Relaxed structures from a DFT study of the reaction Si-CH3 + HF → Si-F + CH4 of one molecule with one Si-CH3 bond in organosilicate glass (SiCOH) with one methyl group to each Si (modelled as Si22C22O33H66)

They can include metastable forms, forms that only their symmetry keeps from distorting, and reference structures, such as a clean host or a free molecule. Many lattices were held, and may come from another functional. Learned potentials proposed many of the starting structures, and made any amorphous part.

A cell of the film with the gas or its products, at a minimum along the reaction's path (22 C, 1 F, 67 H, 33 O and 22 Si atoms), relaxed in r2SCAN+rVV10:
145
Lattice="11.0894 -0.0019 -0.0105 -0.0254 12.0279 0.3979 -0.02 0.3939 12.4046" pbc="T T T"
H 1.044 1.729 0.128
O 1.273 7.073 0.339
C 0.808 2.768 0.381
O 5.572 4.944 0.462
H 10.9 2.777 0.82
H 6.29 1.988 0.998
O 3.546 3.338 0.99
O 6.121 7.447 0.975
Si 6.303 9.072 1.13
O 3.665 6.605 1.241
Si 5.221 6.19 1.455
H 3.931 9.56 1.549
Si 2.035 3.441 1.574
Si 2.092 6.537 1.647
H 9.268 4.208 1.714
H 8.797 2.505 1.796
H 10.048 7.198 1.81
O 1.684 4.994 1.944
O 7.712 9.317 1.933
H 8.53 6.345 2.129
C 4.867 9.762 2.083
H 10.652 12.061 2.121
H 7.63 3.762 2.216
H 0.84 10.846 2.164
H 4.956 10.847 2.207
C 8.686 3.479 2.286
H 7.498 0.114 2.511
C 9.286 7.002 2.568
H 1.057 0.327 2.685
C 0.315 11.59 2.774
H 1.949 8.653 2.878
O 2.023 2.604 2.965
C 1.776 7.599 3.115
Si 8.521 8.573 3.132
H 4.788 9.316 3.082
C 5.504 5.72 3.217
H 4.95 4.802 3.447
H 9.757 6.463 3.393
H 6.162 0.7 3.525
H 6.557 5.55 3.46
H 0.758 7.51 3.498
O 9.684 9.551 3.663
H 5.142 6.507 3.888
H 2.465 7.335 3.926
C 7.022 12.084 3.907
Si 9.249 3.377 4.039
O 10.856 3.234 4.088
H 6.689 11.051 4.051
Si 10.584 10.786 4.2
O 7.443 8.282 4.329
Si 1.311 2.859 4.419
Si 8.248 0.547 4.817
O 8.519 2.143 4.784
H 2.145 5.149 4.76
O 8.789 4.713 4.851
O 9.64 11.818 5.019
O 1.418 1.452 5.221
O 0.592 10.184 5.247
H 3.94 11.946 5.171
H 3.292 3.942 5.349
C 2.227 4.199 5.297
H 4.529 1.472 5.395
H 10.479 7.406 5.539
C 4.048 0.53 5.679
H 0.252 5.891 5.868
Si 7.318 8.102 5.937
H 4.88 7.82 6.121
Si 8.944 5.58 6.205
C 10.521 6.529 6.196
H 5.347 9.535 6.156
H 1.865 4.322 6.32
Si 2.368 0.825 6.384
O 7.653 6.557 6.357
H 1.869 7.905 6.377
C 5.622 8.531 6.498
O 8.433 9.076 6.606
O 7.599 12.223 6.67
Si 0.911 10.119 6.841
H 4.693 12.047 6.773
F 10.982 3.076 6.972
H 10.142 3.507 7.145
H 10.765 6.876 7.203
C 1.963 8.643 7.178
H 3.016 8.928 7.253
O 1.69 11.462 7.304
O 8.947 4.514 7.47
H 5.565 8.521 7.592
O 2.464 1.829 7.657
O 10.616 10.064 7.679
H 2.977 6.035 7.774
H 4.363 4.943 7.884
Si 9.135 9.528 7.989
H 1.669 8.163 8.115
O 9.105 1.146 8.255
H 5.919 1.599 8.286
Si 7.84 12.2 8.272
C 3.749 5.653 8.448
C 6.315 0.678 8.728
H 4.389 6.492 8.74
O 8.245 10.676 8.701
O 9.184 8.266 8.984
H 5.516 11.937 9.042
Si 8.902 4.627 9.125
Si 1.932 2.049 9.178
H 6.806 5.872 9.186
O 0.407 1.543 9.365
H 6.506 4.142 9.376
O 2.007 3.643 9.501
Si 9.905 1.691 9.564
O 9.91 5.821 9.552
O 9.49 3.257 9.735
C 7.179 4.957 9.66
H 3.224 8.743 9.746
H 6.484 0.857 9.794
Si 2.999 4.852 9.927
Si 9.884 7.344 10.116
H 4.058 1.37 10.195
C 3.012 1.076 10.315
O 0.339 7.821 10.306
H 2.909 12.038 10.469
H 7.108 5.09 10.744
O 2.139 5.923 10.801
C 2.998 8.665 10.814
O 4.178 4.24 10.871
C 9.416 0.764 11.082
Si 1.668 7.438 11.161
H 2.698 9.658 11.167
H 8.358 0.901 11.323
H 3.913 8.378 11.342
H 7.217 9.853 11.256
H 5.482 10.208 11.321
H 2.739 1.206 11.367
H 9.574 11.718 11.364
H 7.858 7.307 11.493
C 8.929 7.435 11.672
H 6.783 2.758 11.752
H 9.999 1.115 11.939
H 0.748 3.742 11.858
C 6.422 10.273 11.879
H 5.414 1.659 12.033
H 6.645 11.336 12.023
H 9.07 8.391 12.186
C 5.911 2.568 12.386
Si 4.754 4 12.37
H 9.248 6.642 12.353

A cell of the film with the gas or its products, at a minimum along the reaction's path (22 C, 1 F, 67 H, 33 O and 22 Si atoms), relaxed in r2SCAN+rVV10:
145
Lattice="11.0894 -0.0019 -0.0105 -0.0254 12.0279 0.3979 -0.02 0.3939 12.4046" pbc="T T T"
H 6.368 1.838 0.104
H 4.839 0.945 0.222
Si 4.454 3.36 0.32
H 10.452 3.528 0.257
C 5.395 1.806 0.607
O 5.327 4.635 0.844
O 6.213 7.113 0.98
Si 6.468 8.742 1.031
H 4.102 9.437 1.047
O 3.053 3.325 1.138
O 3.651 6.64 1.205
Si 1.511 3.724 1.457
Si 2.053 6.772 1.459
Si 5.121 6.068 1.586
H 5.574 1.647 1.675
C 4.962 9.592 1.708
O 1.43 5.314 1.825
H 5.134 10.669 1.792
H 8.597 2.522 1.931
O 7.75 9.021 2.011
H 9.108 4.209 2.063
H 10.439 12.016 2.132
H 7.394 3.781 2.225
H 10.096 6.795 2.15
H 0.735 10.927 2.208
H 8.446 6.197 2.313
C 8.415 3.466 2.462
H 2.096 8.972 2.504
H 0.801 0.44 2.693
H 4.69 9.223 2.704
O 1.058 2.892 2.769
C 9.24 6.748 2.825
C 1.751 7.979 2.807
C 0.14 11.631 2.798
H 7.154 11.527 2.988
H 0.706 8.06 3.11
Si 8.576 8.399 3.265
C 5.283 5.885 3.413
H 6.269 5.526 3.723
H 9.533 6.179 3.711
H 2.331 7.69 3.691
O 9.753 9.428 3.672
H 4.536 5.174 3.787
H 5.115 6.845 3.914
C 6.717 11.482 3.992
H 5.774 12.033 3.977
H 6.494 10.434 4.202
Si 10.476 10.774 4.232
Si 8.687 3.146 4.256
Si 0.782 2.974 4.373
H 1.627 5.278 4.506
O 7.546 8.23 4.527
O 7.89 1.799 4.638
O 10.268 3.041 4.567
Si 7.896 0.194 4.814
H 4.384 1.336 4.928
O 1.305 1.585 5.03
O 9.391 11.703 4.997
H 3.656 11.771 5.002
H 2.788 4.094 5.128
C 1.728 4.372 5.105
O 8.061 4.29 5.249
H 10.906 6.363 5.29
O 0.509 10.35 5.337
C 3.879 0.48 5.391
H 1.277 7.306 5.617
H 10.782 8.101 5.63
C 0.227 7.188 5.876
H 1.418 4.589 6.13
Si 7.61 8.042 6.138
H 2.875 8.974 6.054
Si 2.301 1.011 6.174
O 8.122 6.553 6.515
H 5.201 7.674 6.537
H 4.551 12.066 6.507
Si 8.496 5.004 6.625
H 5.632 9.396 6.575
O 8.722 9.08 6.709
O 7.382 11.904 6.729
F 10.065 4.79 6.786
H 0.135 6.952 6.937
C 5.959 8.392 6.865
Si 1.009 10.322 6.884
C 2.455 9.183 7.043
O 2.603 2.123 7.327
O 1.515 11.806 7.312
H 2.201 8.231 7.513
H 3.235 9.664 7.638
O 10.889 9.949 7.899
O 9.067 1.184 7.956
O 7.865 4.388 7.981
H 3.87 6.002 7.984
H 6.005 8.357 7.959
Si 9.361 9.488 8.138
H 5.104 4.775 8.305
Si 7.856 12.096 8.268
H 5.976 1.466 8.46
O 0.323 2.206 8.613
Si 1.925 2.341 8.796
C 4.468 5.533 8.775
O 8.477 10.678 8.788
C 6.426 0.561 8.886
Si 9.982 1.742 9.19
H 5.123 6.297 9.203
O 9.278 8.243 9.156
O 2.255 3.854 9.278
H 5.637 11.804 9.299
Si 8.528 4.458 9.49
O 9.639 5.651 9.49
H 3.578 8.441 9.489
O 9.239 3.041 9.823
H 6.702 0.783 9.923
C 2.591 1.115 10.006
Si 3.339 4.794 10.027
O 0.514 7.375 9.981
H 3.682 1.185 10.057
Si 9.998 7.12 10.083
H 2.299 12.125 10.1
H 2.547 9.671 10.241
C 3.039 8.706 10.402
C 10.176 0.444 10.491
H 10.667 11.598 10.477
H 6.435 4.004 10.628
H 6.785 5.729 10.71
C 7.237 4.735 10.754
O 2.544 5.94 10.859
Si 1.843 7.404 10.911
H 2.201 1.287 11.015
H 6.032 9.564 11.041
O 4.132 3.893 11.13
H 3.773 8.825 11.206
H 10.754 0.81 11.344
H 7.765 9.378 11.327
H 9.181 12.129 11.266
H 0.665 4.204 11.527
C 6.84 9.779 11.748
H 7.652 4.609 11.76
C 9.433 7.235 11.828
H 6.946 10.87 11.792
H 8.353 7.101 11.925
H 0.44 2.611 12.264
H 9.706 8.192 12.284
H 9.921 6.447 12.411
C 0.389 3.688 12.452
O 1.384 7.676 12.456

A cell of the film after the reaction, with the volatile product taken out (21 C, 1 F, 63 H, 33 O and 22 Si atoms), relaxed in r2SCAN+rVV10:
140
Lattice="11.0894 -0.0019 -0.0105 -0.0254 12.0279 0.3979 -0.02 0.3939 12.4046" pbc="T T T"
C 5.845 1.989 0.18
Si 4.745 3.465 0.158
H 1.104 1.708 0.372
O 1.375 7.058 0.362
C 0.822 2.74 0.601
O 5.593 4.794 0.588
H 10.904 2.718 1.013
O 6.204 7.302 0.969
Si 6.383 8.934 1.061
H 6.223 1.794 1.188
O 3.537 3.292 1.231
O 3.73 6.533 1.309
H 3.994 9.441 1.337
Si 5.279 6.093 1.524
H 10.63 0.119 1.746
H 8.714 2.491 1.723
H 9.268 4.171 1.737
Si 2.154 6.552 1.706
Si 2.021 3.464 1.791
H 10.123 7.167 1.92
O 7.746 9.218 1.922
C 4.901 9.663 1.91
H 4.988 10.751 2
H 7.58 3.788 2.104
O 1.685 5.037 2.064
C 8.614 3.453 2.239
H 8.64 6.282 2.302
H 0.852 10.999 2.255
C 9.374 6.99 2.696
H 0.954 0.495 2.763
C 0.263 11.722 2.832
H 2.088 8.709 2.88
H 4.77 9.255 2.92
H 7.359 11.899 2.89
C 1.858 7.67 3.135
O 1.969 2.718 3.236
Si 8.567 8.57 3.166
C 5.564 5.718 3.307
H 5.997 0.45 3.437
H 0.829 7.638 3.502
H 4.971 4.844 3.603
H 6.61 5.513 3.551
H 9.875 6.526 3.55
O 9.694 9.62 3.627
H 5.248 6.565 3.927
C 6.88 11.871 3.876
Si 9.046 3.266 4.019
H 2.513 7.385 3.968
H 6.585 10.834 4.06
O 10.624 2.967 4.178
Si 10.52 10.875 4.226
O 7.494 8.338 4.383
Si 1.092 2.843 4.611
O 8.169 2.081 4.684
Si 8.045 0.464 4.782
O 8.668 4.63 4.827
H 3.803 12.027 4.946
O 9.503 11.858 5.022
H 4.365 1.588 5.105
H 1.462 5.227 5.075
O 0.525 10.313 5.291
C 4.003 0.609 5.441
O 1.295 1.453 5.43
C 1.645 4.288 5.609
H 2.718 4.215 5.821
Si 7.417 8.128 5.989
F 10.245 6.264 6.059
Si 8.867 5.46 6.183
H 4.991 7.891 6.243
O 7.696 6.555 6.348
H 5.48 9.599 6.319
Si 2.434 0.782 6.385
H 4.776 12.171 6.423
H 1.12 4.338 6.569
H 2.718 8.505 6.583
C 5.752 8.581 6.621
O 7.418 12.132 6.644
H 1.131 7.711 6.661
O 8.594 9.026 6.657
Si 0.905 10.134 6.859
C 1.744 8.515 7.083
O 1.875 11.363 7.305
O 8.942 4.483 7.453
O 2.674 1.734 7.689
H 5.725 8.537 7.716
O 10.654 10.212 7.775
H 3.037 5.904 7.946
H 4.372 4.744 8.008
H 1.892 8.298 8.144
Si 9.207 9.565 8.055
O 8.886 1.207 8.176
Si 7.693 12.157 8.243
H 5.731 1.477 8.323
C 3.804 5.471 8.598
C 6.152 0.546 8.719
O 8.216 10.676 8.693
O 0.313 1.637 8.83
H 4.489 6.271 8.896
H 5.372 11.79 8.989
Si 1.884 1.928 9.104
Si 8.946 4.618 9.088
O 9.296 8.345 9.1
H 6.864 5.898 9.293
Si 9.879 1.698 9.365
H 6.555 4.16 9.391
O 9.97 5.821 9.459
O 2.039 3.471 9.588
O 9.508 3.241 9.721
C 7.244 4.953 9.699
H 3.399 8.459 9.71
H 6.315 0.678 9.794
Si 3.017 4.676 10.061
Si 10.002 7.304 10.121
C 2.574 0.742 10.337
O 0.472 7.739 10.304
H 2.451 11.753 10.337
H 3.638 0.937 10.507
H 7.209 5.018 10.791
C 3.18 8.431 10.782
C 9.683 0.666 10.882
O 2.136 5.753 10.907
O 4.138 4.048 11.06
H 2.961 9.455 11.104
H 9.878 11.641 11.076
Si 1.767 7.316 11.188
H 7.403 9.606 11.217
H 5.674 9.988 11.186
H 8.662 0.725 11.277
H 2.059 0.783 11.301
H 4.081 8.097 11.307
H 8.051 7.124 11.617
H 10.36 1.012 11.67
C 9.125 7.299 11.729
C 6.587 10.062 11.786
H 6.685 2.535 11.923
H 6.823 11.127 11.895
H 0.77 3.7 12.069
H 5.285 1.492 12.248
H 9.255 8.245 12.262
H 9.527 6.504 12.365

A cell of the film after the reaction, with the volatile product taken out (21 C, 1 F, 63 H, 33 O and 22 Si atoms), relaxed in r2SCAN+rVV10:
140
Lattice="11.0894 -0.0019 -0.0105 -0.0254 12.0279 0.3979 -0.02 0.3939 12.4046" pbc="T T T"
C 5.825 1.972 0.191
Si 4.731 3.452 0.156
O 1.372 7.063 0.339
H 1.084 1.708 0.364
C 0.808 2.745 0.579
O 5.584 4.779 0.583
O 6.199 7.289 0.943
H 10.883 2.737 0.974
Si 6.382 8.92 1.034
H 6.196 1.78 1.202
O 3.518 3.289 1.227
O 3.723 6.526 1.285
H 3.993 9.437 1.303
Si 5.271 6.087 1.508
H 10.6 0.155 1.747
H 8.71 2.492 1.732
H 9.261 4.173 1.748
Si 2.148 6.554 1.684
Si 2 3.468 1.777
H 10.127 7.159 1.929
O 7.741 9.204 1.9
C 4.9 9.658 1.877
O 1.668 5.043 2.043
H 4.993 10.745 1.96
H 7.571 3.787 2.104
C 8.604 3.454 2.247
H 0.832 11.046 2.238
H 8.641 6.279 2.307
C 9.372 6.988 2.702
H 0.921 0.529 2.768
C 0.237 11.754 2.826
H 2.118 8.709 2.863
H 4.766 9.256 2.888
H 7.351 11.899 2.885
C 1.861 7.675 3.114
O 1.934 2.728 3.224
Si 8.561 8.572 3.153
C 5.55 5.726 3.294
H 5.982 0.437 3.431
H 6.594 5.517 3.543
H 0.828 7.666 3.47
H 4.95 4.859 3.597
H 9.866 6.529 3.563
O 9.684 9.632 3.601
H 5.239 6.581 3.905
C 6.87 11.864 3.869
Si 9.024 3.267 4.03
H 2.501 7.372 3.951
H 6.581 10.824 4.049
O 10.602 2.975 4.202
Si 10.506 10.884 4.213
O 7.486 8.348 4.369
Si 1.076 2.853 4.61
O 8.148 2.076 4.684
Si 8.029 0.459 4.78
O 8.632 4.627 4.839
H 3.798 12.018 4.939
O 9.488 11.855 5.024
H 4.356 1.586 5.082
H 1.454 5.236 5.056
O 0.516 10.316 5.268
C 3.996 0.611 5.428
O 1.29 1.463 5.423
C 1.643 4.302 5.595
H 2.718 4.229 5.795
Si 7.399 8.141 5.976
F 10.212 6.248 6.085
Si 8.823 5.459 6.195
H 4.969 7.928 6.211
O 7.662 6.567 6.339
H 5.473 9.631 6.299
Si 2.428 0.783 6.373
H 4.771 12.18 6.414
H 2.692 8.491 6.549
H 1.129 4.359 6.561
C 5.734 8.61 6.598
O 8.58 9.029 6.646
O 7.402 12.124 6.641
H 1.099 7.712 6.653
Si 0.895 10.136 6.837
C 1.726 8.513 7.061
O 1.868 11.362 7.282
O 8.872 4.488 7.47
O 2.67 1.728 7.682
H 5.7 8.561 7.692
O 10.644 10.219 7.753
H 3.058 5.889 7.932
H 4.389 4.726 8.009
Si 9.201 9.566 8.042
H 1.885 8.301 8.121
O 8.877 1.206 8.165
Si 7.684 12.153 8.239
H 5.717 1.467 8.318
C 3.82 5.458 8.591
C 6.145 0.54 8.719
O 8.212 10.673 8.688
O 0.305 1.639 8.816
H 4.505 6.257 8.89
H 5.369 11.779 8.996
Si 1.876 1.929 9.093
Si 8.922 4.618 9.104
O 9.3 8.344 9.083
Si 9.871 1.696 9.354
H 6.848 5.899 9.374
H 6.54 4.162 9.476
O 9.957 5.817 9.455
O 2.033 3.475 9.57
O 9.498 3.237 9.716
H 3.403 8.457 9.689
H 6.31 0.68 9.792
C 7.239 4.953 9.764
Si 3.019 4.669 10.051
Si 10.006 7.305 10.107
C 2.565 0.752 10.335
O 0.48 7.732 10.277
H 2.429 11.758 10.354
H 3.632 0.941 10.491
C 3.186 8.427 10.761
C 9.678 0.657 10.865
H 7.237 5.015 10.857
O 2.144 5.752 10.895
O 4.129 4.029 11.056
H 2.972 9.452 11.086
H 9.869 11.632 11.052
Si 1.772 7.316 11.167
H 7.41 9.583 11.194
H 5.683 9.969 11.155
H 8.659 0.716 11.262
H 2.061 0.813 11.304
H 4.088 8.091 11.284
H 8.069 7.144 11.626
H 10.358 0.995 11.654
C 9.145 7.316 11.724
C 6.594 10.043 11.758
H 6.67 2.51 11.938
H 6.832 11.108 11.864
H 0.776 3.696 12.041
H 9.286 8.266 12.249
H 5.263 1.474 12.261
H 9.552 6.523 12.361

A cell of the film after the gas was taken out (22 C, 66 H, 33 O and 22 Si atoms), relaxed in r2SCAN+rVV10:
143
Lattice="11.0894 -0.0019 -0.0105 -0.0254 12.0279 0.3979 -0.02 0.3939 12.4046" pbc="T T T"
Si 4.718 3.536 0.133
C 5.82 2.062 0.175
H 0.974 1.766 0.251
O 1.32 7.11 0.291
C 0.789 2.838 0.369
O 5.553 4.859 0.604
H 10.833 2.959 0.653
O 6.145 7.385 0.958
Si 6.342 9.013 1.08
H 6.196 1.887 1.188
O 3.476 3.337 1.166
O 3.671 6.596 1.256
H 3.961 9.526 1.408
Si 5.22 6.172 1.512
Si 1.932 3.509 1.643
Si 2.091 6.596 1.634
H 8.929 2.526 1.87
H 9.391 4.237 1.852
H 10.044 7.146 1.9
O 7.724 9.274 1.921
O 1.618 5.077 1.971
C 4.88 9.736 1.969
H 4.974 10.823 2.069
H 10.6 12.073 2.103
H 7.711 3.774 2.157
H 8.505 6.332 2.205
H 0.853 10.931 2.197
C 8.755 3.498 2.346
C 9.265 6.98 2.649
H 0.963 0.436 2.696
H 1.997 8.741 2.826
C 0.273 11.655 2.781
H 7.441 12.063 2.86
O 1.765 2.7 3.042
H 4.765 9.317 2.975
C 1.775 7.697 3.072
Si 8.522 8.58 3.156
C 5.474 5.811 3.301
H 6.086 0.582 3.436
H 0.744 7.653 3.43
H 9.711 6.448 3.493
H 4.852 4.955 3.591
H 6.51 5.575 3.562
O 9.698 9.57 3.641
C 6.966 11.996 3.845
H 5.174 6.667 3.916
H 2.432 7.417 3.905
H 6.661 10.954 3.986
Si 9.1 3.392 4.155
Si 10.55 10.829 4.2
O 10.695 3.304 4.438
O 7.442 8.367 4.364
Si 1.172 2.922 4.547
Si 8.139 0.504 4.782
O 8.332 2.11 4.77
O 8.521 4.703 4.919
H 2.086 5.186 4.867
H 4.363 1.496 4.97
O 9.571 11.842 5.003
H 3.81 11.889 4.95
O 1.323 1.503 5.326
O 0.565 10.264 5.259
C 3.998 0.551 5.389
C 2.134 4.239 5.414
H 3.188 3.949 5.49
H 10.35 7.37 5.583
H 0.07 5.803 5.727
Si 7.328 8.199 5.977
H 4.89 8.083 6.137
C 10.405 6.448 6.173
H 5.458 9.766 6.221
Si 2.428 0.822 6.313
Si 8.783 5.569 6.27
H 1.737 7.887 6.338
H 1.77 4.402 6.434
O 7.559 6.642 6.398
H 4.769 12.173 6.418
C 5.666 8.74 6.543
O 8.517 9.103 6.624
O 7.478 12.131 6.62
Si 0.931 10.153 6.839
C 1.924 8.625 7.123
H 2.993 8.854 7.129
H 10.756 6.713 7.175
O 1.795 11.457 7.285
O 8.738 4.562 7.544
O 2.712 1.811 7.578
H 5.595 8.705 7.636
O 10.663 10.145 7.726
H 3.257 6.098 7.898
H 4.614 4.973 8.038
Si 9.187 9.571 8.018
O 9.002 1.222 8.094
H 1.662 8.169 8.082
Si 7.773 12.198 8.216
H 5.856 1.582 8.285
C 3.982 5.67 8.599
C 6.255 0.65 8.7
O 8.266 10.716 8.701
O 0.385 1.804 8.781
Si 1.964 2.087 9.001
H 4.62 6.481 8.962
O 9.241 8.315 9.023
H 5.454 11.91 8.998
Si 8.869 4.633 9.167
Si 9.95 1.741 9.309
O 2.148 3.654 9.389
O 9.924 5.819 9.533
H 6.818 5.905 9.598
O 9.47 3.236 9.725
H 6.514 4.168 9.675
H 3.303 8.672 9.678
H 6.433 0.803 9.77
C 7.233 4.95 9.939
Si 3.103 4.825 9.979
Si 9.952 7.339 10.105
O 0.424 7.79 10.237
C 2.692 0.965 10.272
H 3.77 1.136 10.354
H 2.513 11.953 10.357
C 3.097 8.599 10.75
C 9.82 0.621 10.769
O 2.179 5.879 10.809
H 10.129 11.637 10.912
O 4.143 4.139 11.026
H 7.301 4.988 11.031
H 8.789 0.547 11.131
Si 1.734 7.415 11.12
H 2.842 9.601 11.111
H 7.352 9.766 11.241
H 5.612 10.098 11.218
H 2.249 1.095 11.263
H 4.014 8.28 11.257
H 10.435 0.985 11.598
H 8.01 7.288 11.616
C 9.09 7.429 11.716
H 0.9 3.719 11.803
C 6.523 10.183 11.82
H 6.662 2.591 11.917
H 6.724 11.252 11.957
H 9.26 8.386 12.219
H 5.259 1.558 12.262
H 9.467 6.638 12.372

A cell of the film with the gas or its products, at a minimum along the reaction's path (22 C, 1 F, 67 H, 33 O and 22 Si atoms), relaxed in r2SCAN+rVV10:
145
Lattice="11.7805 -0.0868 0.4694 -0.0951 12.0112 -0.5051 0.4679 -0.5009 11.1745" pbc="T T T"
O 1.056 5.613 0.01
O 0.847 10.75 0.274
C 10.485 0.26 0.558
H 10.946 1.252 0.562
Si 2.433 10.837 0.647
Si 2.522 5.718 0.721
H 7.88 9.327 0.735
H 2.727 1.262 0.915
H 5.471 8.938 0.867
H 10.192 3.586 1.053
H 9.284 5.099 1.143
O 2.773 7.273 1.098
C 8.787 8.826 1.084
H 7.21 11.718 1.085
O 7.16 2.756 1.192
H 10.139 0.048 1.575
C 3.079 0.514 1.63
H 4.173 0.539 1.595
H 8.478 7.937 1.645
C 9.587 4.215 1.715
H 5.644 7.381 1.682
C 5.256 8.4 1.797
H 9.296 9.509 1.767
O 2.726 9.797 1.861
H 2.491 3.602 2.008
H 0.78 1.647 2.11
Si 3.435 8.348 2.137
C 2.662 4.66 2.224
H 6.038 0.616 2.403
Si 8.112 3.335 2.394
H 6.296 10.969 2.417
H 10.231 4.567 2.527
C 6.837 -0.112 2.563
H 2.763 0.806 2.634
H 3.685 4.747 2.611
H 5.818 8.878 2.606
C 0.124 2.134 2.833
H 0.361 3.201 2.856
H 6.75 5.316 2.924
H 10.874 1.947 2.959
H 1.975 4.962 3.021
H 11.258 9.068 3.123
O 8.602 2.019 3.25
O 9.207 11.567 3.429
C 7.085 4.429 3.477
Si 8.045 0.583 3.756
H 6.199 3.898 3.839
H 9.709 8.573 3.846
C 3.073 7.872 3.888
C 10.636 9.131 4.023
H 3.558 6.926 4.15
H 1.996 7.755 4.054
H 3.402 11.251 4.155
H 7.652 4.769 4.35
H 4.641 0.576 4.488
Si 0.243 1.415 4.511
Si 10.249 10.885 4.478
H 10.381 6.939 4.561
H 3.438 8.633 4.587
F 10.041 6.07 4.66
H 11.192 8.696 4.865
H 7.475 8.909 4.872
O 11.729 -0.285 4.981
H 0.485 5.014 5.036
H 4.048 4.897 5.075
C 4.05 0.009 5.213
O 7.327 0.777 5.206
O 1.715 1.632 5.151
H 6.621 10.395 5.314
H 1.361 9.918 5.362
H 4.648 11.526 5.396
C 7.118 9.508 5.719
O 10.889 2.028 5.899
H 5.427 5.612 5.929
C 0.997 5.044 6.005
H 1.654 5.919 6.01
O 9.573 10.934 5.964
Si 2.883 1.088 6.141
H 1.614 4.145 6.093
C 4.482 5.076 6.063
O 6.165 2.86 6.339
H 6.372 8.909 6.25
H 7.659 6.593 6.362
C 1.088 9.682 6.396
Si 7.158 1.612 6.573
H 3.798 5.72 6.621
H 1.308 8.626 6.574
O 3.587 2.421 6.74
Si 8.535 9.995 6.804
Si 4.789 3.491 6.942
H 11.787 9.731 6.969
O 8.568 2.14 7.118
H 8.256 5.18 7.231
Si 10.161 2.364 7.306
O 9.375 8.697 7.281
O 2.218 0.268 7.379
C 7.953 6.223 7.35
O 10.352 3.95 7.592
Si 1.963 10.81 7.559
O 6.477 0.641 7.686
O 10.801 6.549 7.679
Si 11.498 5.077 7.787
H 5.183 7.891 7.818
O 3.447 10.233 7.92
H 7.08 6.255 8.007
Si 9.356 7.234 7.996
O 8.039 10.826 8.117
H 10.668 0.297 8.524
O 4.955 3.761 8.534
H 1.466 7.758 8.471
C 10.817 1.368 8.697
H 11.889 1.538 8.843
H 2.834 6.682 8.833
C 5.364 8.286 8.822
H 7.69 3.831 8.936
O 1.129 11.021 8.934
Si 6.968 -0.129 9.033
H 6.446 8.388 8.961
Si 4.517 9.904 9.101
H 2.129 2.87 9.211
O 5.609 11.112 9.156
O 12.103 4.88 9.294
C 1.971 7.201 9.266
H 3.008 1.372 9.536
H 5.012 7.535 9.537
H 10.302 1.632 9.624
O 9.266 7.462 9.606
C 2.828 2.386 9.901
Si 4.389 3.357 10.007
H 9.068 3.734 10.037
C 7.976 3.776 9.988
Si 0.805 5.984 10.009
H 2.343 7.917 10.002
O 7.555 0.92 10.11
O 11.227 9.12 10.316
H 7.657 4.712 10.464
O 3.765 9.858 10.53
Si 12.047 10.473 10.7
Si 7.169 2.347 10.821
O 5.546 2.507 10.775
O 4.129 4.755 10.815
Si 10.291 7.879 10.807
H 2.321 2.323 10.87
H 10.081 -0.211 11.07
O 11.278 6.623 11.13
